Relaxed structures from a DFT study of an ordered monolayer of the thiol C10H5F17S (R-SH → RS* + H*, R = 1H,1H,2H,2H-perfluorodecyl, H* on a surface anion) on bare monoclinic ZrO2(-111)

They can include metastable forms, forms that only their symmetry keeps from distorting, and reference structures, such as a clean host or a free molecule. Many lattices were held, and may come from another functional. Learned potentials proposed many of the starting structures, and made any amorphous part.

A slab (30 C, 51 F, 15 H, 48 O, 3 S and 24 Zr atoms), relaxed in rev-vdW-DF2 with the first 24 atoms held:
171
Lattice="6.9894 11.1149 0 -5.6504 3.705 0 0 0 42" pbc="T T F"
O -3.968 3.232 1
O 2.352 6.937 1
O -0.619 7.852 1.446
O 5.701 11.557 1.446
O -1.214 4.237 1.537
O -0.545 11.647 1.537
Zr -2.443 2.347 1.899
O 2.582 4.364 1.927
Zr -1.773 9.757 1.899
O 3.251 11.774 1.927
O -3.85 5.732 2.142
O 2.47 9.437 2.142
Zr -1.819 6.304 2.155
Zr 4.501 10.009 2.155
Zr 0.657 3.833 2.431
Zr -5.062 4.058 2.428
Zr 1.258 7.763 2.428
Zr 1.326 11.243 2.431
O 0.226 5.848 2.948
O 0.895 13.258 2.948
O -0.562 2.257 3.149
O 0.108 9.667 3.149
O -3.377 3.098 3.498
O 2.943 6.803 3.498
O 4.435 10.368 4.14
O -1.882 6.668 4.152
O 1.057 3.927 4.538
O 1.717 11.327 4.523
O -5.41 4.015 4.753
O 0.912 7.718 4.758
Zr 0.571 13.182 5.048
Zr -0.11 5.78 5.074
O -1.404 4.165 5.206
O 4.922 7.869 5.214
Zr -0.276 2.318 5.331
Zr 0.388 9.721 5.342
Zr -3.365 3.573 5.508
Zr 2.958 7.287 5.51
O -2.222 1.713 5.612
O -1.558 9.137 5.613
Zr -2.838 7.552 5.806
Zr 3.458 11.261 5.772
O -3.861 5.581 6.091
O 2.452 9.293 6.091
O 2.317 13.1 6.324
O 1.659 5.705 6.359
O 5.186 10.285 6.642
O -1.103 6.613 6.683
O -0.228 2.832 7.379
O 0.444 10.211 7.401
O -2.997 3.634 7.654
O 3.305 7.402 7.676
O -3.227 7.447 7.914
O 3.1 11.17 7.882
Zr -4.154 5.486 8.242
Zr 2.168 9.199 8.267
O -5.414 3.872 8.402
Zr 2.063 5.78 8.498
Zr 2.759 13.181 8.502
O 0.911 7.589 8.582
Zr 5.24 10.706 8.592
Zr -1.103 7.004 8.711
Zr -1.294 3.583 8.987
O 0.161 5.17 9.024
O -1.564 9.008 8.989
Zr -0.627 11.033 9.005
O -2.188 1.527 9.063
O 0.849 12.629 9.093
O -2.359 5.433 9.292
O 3.984 9.22 9.346
O 0.372 2.558 9.965
O 1.077 10.005 9.983
H 0.289 1.919 10.7
H 1.532 10.513 10.68
S -3.387 3.321 10.866
S 3.394 6.738 11.008
H 2.151 3.88 11.332
H 2.919 12.12 11.325
S -1.13 7.112 11.561
H -1.14 8.486 11.633
H 4.653 12.381 11.587
H -3.139 5.886 11.749
H 3.31 9.066 11.664
C 3.659 12.824 11.75
C -2.897 6.932 11.981
C 3.173 8.114 12.199
H 1.105 8.768 12.462
H 1.367 7.046 12.787
C 1.811 8.046 12.901
H 3.996 8.012 12.923
F 1.31 14.114 13.052
F 1.29 11.911 13.249
F 0.303 4.403 13.254
C 3.427 12.97 13.252
F 0.529 2.203 13.422
C -3.126 7.242 13.459
H -3.038 2.743 13.638
H 2.841 4.565 13.703
C 1.966 13.058 13.652
H 3.838 12.089 13.772
C 1.061 3.41 13.85
H -2.537 6.555 14.087
C 1.917 8.306 14.385
F -0.265 9.222 14.544
F 2.488 9.54 14.638
F -0.024 7.025 14.802
F 2.737 7.358 14.971
C 0.529 8.246 15.098
C 1.835 13.216 15.202
F 5.32 10.501 15.263
C 0.886 3.495 15.402
F -4.564 3.3 15.522
F -1.303 4.457 15.451
F -0.184 12 15.493
F -1.132 2.249 15.616
F 1.47 4.667 15.806
F 2.562 12.208 15.774
C 0.398 13.19 15.82
F -4.056 6.153 15.931
C -0.566 3.437 15.99
C 0.526 8.409 16.655
F -1.631 9.414 16.814
F -1.511 7.2 16.95
F 1.113 9.602 16.968
F 1.266 7.394 17.187
C -0.904 8.372 17.308
C 6.027 9.646 17.389
F 3.852 10.598 17.52
C -0.619 3.551 17.564
F -2.802 4.506 17.683
F 4.024 8.39 17.709
F 6.586 10.853 17.701
F -2.633 2.295 17.838
F -0.057 4.742 17.925
F 1.134 12.356 17.933
C 4.599 9.583 18.039
F 0.12 2.532 18.087
C -2.059 3.483 18.192
C -0.906 8.471 18.877
F 2.575 5.76 19.05
F -2.94 7.251 19.168
F -0.311 9.648 19.229
F -0.18 7.433 19.385
C -2.335 8.423 19.528
C 4.589 9.712 19.608
F 2.393 10.658 19.726
C -2.08 3.59 19.763
F -4.278 4.538 19.902
F 2.581 8.453 19.937
F 5.16 10.905 19.955
F -1.509 4.776 20.13
F 5.329 8.698 20.144
F 2.901 13.447 20.091
C 3.157 9.653 20.242
F -1.345 2.564 20.283
C -3.51 3.529 20.402
C -2.336 8.502 21.094
F 1.133 3.804 21.349
F 1.253 6 21.417
F -1.668 9.622 21.498
F -1.703 7.403 21.597
C 1.889 4.854 21.742
C 3.108 9.799 21.799
C -3.541 3.666 21.962
F 1.814 9.711 22.187
F 3.595 10.997 22.191
F -4.824 3.53 22.369
F -3.091 4.88 22.35
F 3.81 8.819 22.407
F -2.795 2.712 22.558
F 2.03 4.807 23.086

A slab (30 C, 51 F, 15 H, 48 O, 3 S and 24 Zr atoms), relaxed in rev-vdW-DF2 with the first 24 atoms held:
171
Lattice="-11.9703 0 0 -0.6695 -7.4099 0 0 0 42" pbc="T T F"
O -4.637 -4.178 1
O -10.288 -0.473 1
O -1.958 -6.968 1.446
O -7.608 -3.263 1.446
O -8.204 -6.878 1.537
O -1.884 -3.173 1.537
O -4.408 -6.751 1.927
Zr -3.112 -5.063 1.899
O -10.058 -3.046 1.927
Zr -8.762 -1.358 1.899
O -10.84 -5.383 2.142
O -4.52 -1.678 2.142
Zr -8.808 -4.81 2.155
Zr -2.488 -1.106 2.155
Zr -6.333 -7.282 2.431
Zr -12.051 -7.057 2.428
Zr -11.983 -3.577 2.431
Zr -5.731 -3.352 2.428
O -6.763 -5.267 2.948
O -0.444 -1.562 2.948
O -1.232 -5.153 3.149
O -6.882 -1.448 3.149
O -4.047 -4.312 3.498
O -9.697 -0.607 3.498
O -2.556 -0.758 4.142
O -8.874 -4.448 4.155
O -5.946 -7.19 4.529
O -11.584 -3.499 4.531
O -6.08 -3.396 4.75
O -12.395 -7.1 4.755
Zr -7.106 -5.334 5.069
Zr -0.758 -1.644 5.052
O -8.397 -6.949 5.223
O -2.063 -3.241 5.236
Zr -0.944 -5.099 5.344
Zr -6.604 -1.394 5.327
Zr -4.033 -3.83 5.505
Zr -9.691 -0.137 5.516
O -2.903 -5.687 5.595
O -8.547 -1.986 5.612
Zr -4.198 -7.26 5.767
Zr -9.837 -3.565 5.815
O -10.849 -5.537 6.11
O -4.541 -1.83 6.093
O -5.337 -5.407 6.34
O -10.992 -1.724 6.336
O -1.767 -0.773 6.636
O -8.089 -4.502 6.687
O -0.913 -4.658 7.396
O -6.55 -0.889 7.377
O -3.692 -3.743 7.672
O -9.366 -0.051 7.684
O -4.569 -7.373 7.86
O -10.207 -3.678 7.932
Zr -11.151 -5.631 8.286
Zr -4.833 -1.915 8.265
Zr -4.909 -5.359 8.488
O -6.055 -3.544 8.611
Zr -10.569 -1.66 8.559
Zr -1.767 -0.417 8.594
O -12.394 -7.244 8.653
Zr -8.078 -4.141 8.702
O -6.826 -5.969 8.96
Zr -1.982 -3.798 8.997
O -0.552 -2.225 8.958
O -8.489 -2.139 8.999
Zr -7.63 -0.125 8.965
O -2.915 -5.875 9.053
O -3.026 -1.898 9.317
O -9.34 -5.675 9.384
O -12.235 -4.739 9.962
O -5.977 -1.095 9.989
H -6.274 -1.78 10.625
H -0.486 -5.298 10.729
S -9.679 -0.962 10.97
S -3.572 -4.343 11.051
H -12.427 -7.207 11.353
H -6.313 -4.765 11.516
S -7.321 -3.852 11.482
H -4.498 -2.124 11.516
H -10.994 -6.188 11.698
C -11.438 -7.185 11.841
H -2.772 -2.223 11.82
C -3.722 -2.757 11.963
H -8.584 -5.792 12.106
H -9.498 -4.278 12.286
C -8.535 -4.765 12.499
C -10.933 -0.053 13.342
F -1.466 -5.921 13.454
C -3.981 -2.934 13.455
H -11.569 -0.934 13.523
H -4.932 -3.456 13.642
F -5.137 -0.849 13.608
F -11.385 -5.153 13.817
F -2.927 -0.822 13.832
H -9.957 -0.247 13.815
H -3.177 -3.514 13.937
C -12.218 -6.248 14.02
C -8.251 -4.791 14.001
C -4.06 -1.567 14.112
H -7.215 -5.097 14.221
F -9.705 -2.908 14.251
F -7.522 -2.547 14.377
H -8.915 -5.541 14.46
C -8.511 -3.459 14.686
C -12.431 -6.399 15.558
C -4.202 -1.628 15.661
F -4.6 -6.67 15.828
F -0.628 -0.052 15.765
F -0.445 -4.012 15.855
F -2.387 -5.066 15.987
F -5.118 -2.597 15.971
F -11.21 -6.699 16.107
F -5.972 -0.086 16.062
C -8.599 -3.585 16.242
F -2.99 -2.007 16.174
C -1.06 -5.145 16.303
C -4.651 -0.296 16.35
F -9.458 -4.61 16.53
F -8.443 -1.218 16.494
F -7.359 -3.93 16.706
F -10.437 -2.167 16.738
C -9.103 -2.306 16.994
C -0.905 -5.194 17.869
C -4.455 -0.307 17.913
F -5.507 -5.383 18.083
F -1.243 -2.848 18.117
F -11.55 -5.094 18.173
F -3.122 -0.182 18.17
F -1.369 -6.4 18.308
F -2.996 -4.182 18.43
F -4.886 -1.508 18.399
F -7.228 -6.737 18.479
C -1.655 -4.042 18.634
C -8.883 -2.342 18.552
C -5.885 -6.563 18.657
F -7.547 -2.209 18.794
F -9.267 -0.01 18.767
F -9.3 -3.553 19.024
F -10.985 -1.367 19.146
C -9.642 -1.2 19.32
C -5.61 -6.484 20.201
C -1.384 -4.016 20.184
F -4.285 -6.229 20.404
F -6.133 -4.158 20.397
F -12.028 -3.777 20.397
F -1.872 -1.691 20.469
F -1.701 -5.239 20.703
F -7.767 -5.607 20.791
F -3.526 -3.131 20.807
F -5.246 -0.283 20.758
C -6.432 -5.373 20.944
C -9.365 -1.146 20.866
F -10.577 -6.227 21.045
C -2.188 -2.923 20.967
F -8.036 -0.924 21.077
F -9.699 -2.354 21.409
F -11.508 -0.285 21.5
C -10.174 -0.029 21.615
C -6.162 -5.269 22.482
C -1.91 -2.887 22.51
F -4.878 -4.94 22.734
F -0.615 -2.612 22.773
F -6.963 -4.3 22.984
F -2.677 -1.911 23.05
C -10.532 -7.304 23.142
F -6.445 -6.432 23.107
F -2.229 -4.062 23.092
F -9.259 -6.907 23.348
F -11.364 -6.37 23.659
F -10.069 -1.063 23.787

A slab (30 C, 51 F, 15 H, 48 O, 3 S and 24 Zr atoms), relaxed in rev-vdW-DF2 with the first 24 atoms held:
171
Lattice="-11.9703 0 0 -0.6695 -7.4099 0 0 0 42" pbc="T T F"
O -4.637 -4.178 1
O -10.288 -0.473 1
O -1.958 -6.968 1.446
O -7.608 -3.263 1.446
O -8.204 -6.878 1.537
O -1.884 -3.173 1.537
O -4.408 -6.751 1.927
Zr -3.112 -5.063 1.899
O -10.058 -3.046 1.927
Zr -8.762 -1.358 1.899
O -10.84 -5.383 2.142
O -4.52 -1.678 2.142
Zr -8.808 -4.81 2.155
Zr -2.488 -1.106 2.155
Zr -6.333 -7.282 2.431
Zr -12.051 -7.057 2.428
Zr -11.983 -3.577 2.431
Zr -5.731 -3.352 2.428
O -6.763 -5.267 2.948
O -0.444 -1.562 2.948
O -1.232 -5.153 3.149
O -6.882 -1.448 3.149
O -4.047 -4.312 3.498
O -9.697 -0.607 3.498
O -8.877 -4.437 4.14
O -2.553 -0.763 4.147
O -5.943 -7.215 4.525
O -11.599 -3.506 4.527
O -12.395 -7.093 4.75
O -6.062 -3.389 4.747
Zr -7.11 -5.339 5.071
Zr -0.76 -1.64 5.056
O -8.395 -6.947 5.215
O -2.051 -3.246 5.304
Zr -6.593 -1.41 5.311
Zr -0.934 -5.1 5.365
Zr -4.027 -3.854 5.523
Zr -9.691 -0.132 5.497
O -2.891 -5.69 5.585
O -8.545 -1.974 5.599
Zr -4.19 -7.251 5.765
Zr -9.837 -3.554 5.79
O -10.852 -5.53 6.111
O -4.476 -1.839 6.117
O -5.329 -5.42 6.283
O -10.991 -1.722 6.301
O -8.135 -4.485 6.646
O -1.747 -0.745 6.657
O -6.518 -0.914 7.33
O -0.95 -4.753 7.466
O -9.365 -0.068 7.671
O -3.66 -3.843 7.789
O -4.47 -7.291 7.885
O -10.199 -3.674 7.928
O -6.114 -3.502 8.225
Zr -4.822 -1.924 8.232
Zr -11.128 -5.648 8.29
Zr -5.057 -5.34 8.515
Zr -10.537 -1.658 8.547
O -12.412 -7.239 8.637
O -6.938 -6.029 8.56
Zr -1.751 -0.42 8.621
Zr -8.098 -4.137 8.671
O -0.571 -2.185 8.859
Zr -7.615 -0.154 8.888
O -8.465 -2.127 9.012
Zr -1.891 -3.704 9.064
O -3.028 -1.894 9.326
O -9.314 -5.699 9.393
O -3.115 -5.914 9.584
O -12.132 -4.766 9.932
O -5.949 -1.073 9.936
H -2.989 -5.608 10.532
H -6.124 -1.792 10.591
H -11.781 -4.477 10.797
S -6.073 -4.25 10.76
S -9.991 -1.197 10.981
H -0.37 -0.913 11.436
H -12.142 -6.756 11.462
H -8.079 -6.235 11.524
S -2.198 -3.816 11.636
H -4.334 -2.683 11.795
C -11.425 -0.398 11.779
H -5.526 -6.259 11.993
H -2.97 -1.557 12.043
C -6.182 -5.399 12.196
C -3.358 -2.558 12.281
C -7.594 -5.93 12.465
F -8.403 -3.671 12.646
F -9.87 -5.333 12.762
H -7.54 -6.829 13.104
C -8.577 -4.957 13.107
H -5.777 -4.877 13.074
C -11.317 -0.507 13.304
F -2.283 -7.201 13.509
F -0.677 -5.665 13.613
H -11.525 -1.535 13.64
H -10.304 -0.239 13.641
C -3.488 -2.735 13.796
F -5.814 -2.189 13.883
C -0.989 -6.96 13.96
H -3.749 -3.777 14.047
F -4.363 -0.519 14.001
H -2.533 -2.51 14.297
C -4.564 -1.837 14.376
C -8.511 -4.939 14.667
F -7.208 -4.709 15.03
F -10.698 -4.019 14.955
F -8.967 -2.634 15.048
F -8.86 -6.195 15.092
C -9.411 -3.878 15.395
C -1.002 -7.044 15.513
F -3.215 -6.209 15.824
F -11.686 -6.847 15.942
F -1.543 -4.754 15.91
C -4.62 -1.908 15.938
F -0.711 -0.908 15.852
F -6.875 -1.198 16.212
F -5.952 -7.062 16.312
C -1.932 -6.018 16.254
F -4.951 -3.197 16.272
F -3.357 -1.652 16.4
C -5.612 -0.932 16.659
C -9.398 -3.992 16.966
F -9.807 -5.245 17.318
F -11.614 -3.177 17.312
F -9.956 -1.696 17.328
F -8.114 -3.808 17.39
C -10.325 -2.955 17.703
C -1.903 -6.128 17.823
F -2.263 -7.396 18.174
F -0.625 -5.894 18.241
F -4.135 -5.343 18.159
F -2.493 -3.848 18.203
C -5.606 -1.035 18.231
F -7.828 -0.204 18.521
F -6.827 -6.151 18.594
C -2.852 -5.115 18.562
F -5.995 -2.296 18.579
F -4.334 -0.822 18.676
C -7.217 -7.409 18.949
C -10.264 -3.04 19.271
F -10.585 -4.309 19.659
F -8.988 -2.763 19.669
F -0.545 -2.317 19.665
F -10.92 -0.773 19.658
C -11.224 -2.053 20.018
C -2.811 -5.217 20.131
F -3.18 -6.48 20.495
F -5.049 -4.461 20.519
F -3.444 -2.927 20.489
C -6.533 -0.086 20.52
F -1.535 -4.992 20.561
F -7.888 -5.21 20.802
F -9.453 -6.783 20.895
C -3.756 -4.201 20.866
F -6.898 -1.346 20.899
F -5.934 -7.256 20.966
C -8.166 -6.478 21.225
C -11.156 -2.129 21.581
F -11.515 -3.352 22.026
F -9.917 -1.846 22.037
F -12.02 -1.214 22.082
C -3.677 -4.241 22.43
C -8.076 -6.459 22.788
F -3.919 -5.481 22.904
F -2.464 -3.833 22.862
F -4.615 -3.398 22.921
F -6.873 -6.002 23.198
F -9.035 -5.626 23.255
F -7.61 -0.279 23.308

A slab (10 C, 17 F, 5 H, 24 O, 1 S and 12 Zr atoms), relaxed in rev-vdW-DF2 with the first 12 atoms held:
69
Lattice="6.3199 3.705 0 -5.6504 3.705 0 0 0 42" pbc="T T F"
O -3.968 3.232 1
O 5.032 4.147 1.446
O -1.214 4.237 1.537
Zr -2.443 2.347 1.899
O 2.582 4.364 1.927
O 1.8 2.027 2.142
Zr 3.832 2.599 2.155
Zr 0.589 0.353 2.428
Zr 0.657 3.833 2.431
O 0.226 5.848 2.948
O -0.562 2.257 3.149
O -3.377 3.098 3.498
O 3.764 2.952 4.15
O 1.049 3.921 4.531
O 0.242 0.306 4.753
Zr -0.105 5.773 5.06
O -1.399 4.167 5.235
Zr -0.281 2.308 5.334
Zr -3.369 3.569 5.512
O -2.235 1.717 5.593
Zr 2.789 3.855 5.796
O 1.792 1.872 6.091
O 1.643 5.697 6.353
O 4.556 2.93 6.666
O -0.238 2.76 7.376
O -3.036 3.647 7.67
O 2.413 3.74 7.895
Zr 1.488 1.776 8.258
Zr 2.084 5.76 8.549
Zr 4.561 3.273 8.636
O 0.257 0.158 8.653
O -2.21 1.531 9.025
Zr -1.304 3.598 8.982
O 0.153 5.166 9.005
O -2.342 5.473 9.301
O 0.38 2.606 9.974
H 0.082 1.928 10.611
S -2.975 3.016 10.969
H 2.094 1.659 11.257
F 4.249 3.393 11.652
C -3.234 4.559 11.926
H -1.037 4.651 12.031
C -1.919 4.957 12.619
H -4.016 4.382 12.674
C 3.85 2.751 12.832
F -0.665 1.517 13.118
F 2.643 3.305 13.188
H -1.838 4.454 13.594
F 0.451 6.283 13.558
C 4.896 3.117 13.933
C -1.201 0.935 14.236
F 3.914 5.222 14.501
F 0.254 3.452 14.699
F 1.011 0.755 15.11
F -1.166 6.21 15.088
C -0.228 1.231 15.444
C -0.108 2.756 15.816
F -1.336 3.19 16.231
F 1.576 5.238 16.181
F -0.666 0.573 16.554
F 2.155 2.597 16.58
C 0.93 3.07 16.954
C 1.089 4.596 17.282
F -0.126 5.122 17.609
F 0.534 2.427 18.092
F 3.298 4.429 18.23
C 2.062 4.921 18.465
F 2.147 6.267 18.579
F 1.6 4.417 19.629

A slab (10 C, 17 F, 5 H, 24 O, 1 S and 12 Zr atoms), relaxed in rev-vdW-DF2 with the first 12 atoms held:
69
Lattice="6.3199 3.705 0 -5.6504 3.705 0 0 0 42" pbc="T T F"
O -3.968 3.232 1
O 5.032 4.147 1.446
O -1.214 4.237 1.537
Zr -2.443 2.347 1.899
O 2.582 4.364 1.927
O 1.8 2.027 2.142
Zr 3.832 2.599 2.155
Zr 0.589 0.353 2.428
Zr 0.657 3.833 2.431
O 0.226 5.848 2.948
O -0.562 2.257 3.149
O -3.377 3.098 3.498
O 3.766 2.963 4.147
O 1.051 3.913 4.526
O 0.242 0.315 4.754
Zr -0.096 5.773 5.053
O -1.398 4.168 5.221
Zr -0.278 2.315 5.342
Zr -3.366 3.574 5.512
O -2.222 1.72 5.614
Zr 2.793 3.858 5.785
O 1.786 1.879 6.106
O 1.652 5.696 6.315
O 4.545 2.907 6.656
O -0.227 2.818 7.401
O -3.003 3.661 7.675
O 2.447 3.749 7.903
Zr 1.51 1.783 8.271
Zr 2.091 5.76 8.544
O 0.254 0.174 8.555
Zr 4.572 3.279 8.615
O -2.138 1.556 9.015
Zr -1.306 3.581 9.005
O 0.144 5.192 9.022
O -2.344 5.477 9.371
O 0.42 2.631 9.977
H 0.92 3.171 10.62
S -3.371 2.759 10.906
H 0.797 0.948 11.274
H 0.19 6.055 11.354
C -4.563 3.776 11.866
C 0.483 6.692 12.207
H 5.3 3.679 12.422
F -0.482 3.945 12.508
H -4.061 4.13 12.779
F 1.826 5.09 13.382
C 0.648 5.813 13.432
C -0.509 4.778 13.61
F -1.697 5.458 13.592
F -1.507 1.953 14.014
F 0.712 6.6 14.563
F 0.747 3.197 14.865
C -0.435 3.884 14.897
F -2.792 3.484 14.989
C -1.594 2.834 15.057
F 3.655 3.819 15.507
F -0.444 4.707 15.983
C -1.546 2.029 16.411
F -0.34 1.396 16.492
C 3.636 4.664 16.578
F 2.436 5.314 16.611
F 2.497 1.916 17.045
F -1.655 2.915 17.444
F 4.913 3.078 17.84
C 3.754 3.795 17.878
C 2.586 2.772 18.086
F 1.403 3.408 18.236
F 3.773 4.612 18.971
F 2.838 2.061 19.208

A slab (10 C, 17 F, 5 H, 24 O, 1 S and 12 Zr atoms), relaxed in rev-vdW-DF2 with the first 12 atoms held:
69
Lattice="6.3199 3.705 0 -5.6504 3.705 0 0 0 42" pbc="T T F"
O -3.968 3.232 1
O 5.032 4.147 1.446
O -1.214 4.237 1.537
Zr -2.443 2.347 1.899
O 2.582 4.364 1.927
O 1.8 2.027 2.142
Zr 3.832 2.599 2.155
Zr 0.589 0.353 2.428
Zr 0.657 3.833 2.431
O 0.226 5.848 2.948
O -0.562 2.257 3.149
O -3.377 3.098 3.498
O 3.767 2.965 4.143
O 1.05 3.916 4.526
O 0.243 0.315 4.753
Zr -0.097 5.775 5.053
O -1.4 4.168 5.214
Zr -0.279 2.317 5.341
Zr -3.366 3.576 5.515
O -2.22 1.723 5.618
Zr 2.793 3.861 5.779
O 1.784 1.88 6.101
O 1.654 5.699 6.322
O 4.535 2.903 6.644
O -0.226 2.839 7.402
O -2.991 3.65 7.684
O 2.444 3.762 7.885
Zr 1.51 1.798 8.26
O 0.255 0.174 8.463
Zr 2.09 5.766 8.54
Zr 4.579 3.286 8.603
Zr -1.3 3.588 9.012
O 0.169 5.194 9.036
O -2.178 1.529 9.087
O -2.328 5.484 9.316
O 0.415 2.605 9.97
H 0.404 1.997 10.736
S -3.465 3.304 10.889
H 1.553 4.271 11.509
H 3.963 4.95 11.509
C 3.225 5.603 12
C 1.97 4.808 12.378
H 1.187 5.483 12.763
H -2.632 2.329 12.9
F 0.406 2.446 12.879
F 3.249 2.892 13.022
C 2.292 3.798 13.462
C 1.073 2.97 13.965
F -3.814 4.425 14.171
F 0.215 3.826 14.599
F 2.815 4.44 14.565
C 1.422 1.782 14.93
F -0.921 1.349 15.046
F 0.773 6.396 15.412
C 0.209 1.327 15.813
F 2.437 2.147 15.76
C -5.274 3.59 16.403
F 0.066 2.209 16.844
F -3.982 3.424 16.812
F -0.913 4.942 16.986
F 4.516 3.831 17.354
C 0.096 7.006 17.619
F 1.141 4.863 17.838
C -0.079 5.478 17.919
F -0.06 0.206 18.727
C -0.682 5.153 19.323
F -0.971 3.833 19.377
F -1.822 5.857 19.519
F 0.19 5.441 20.311
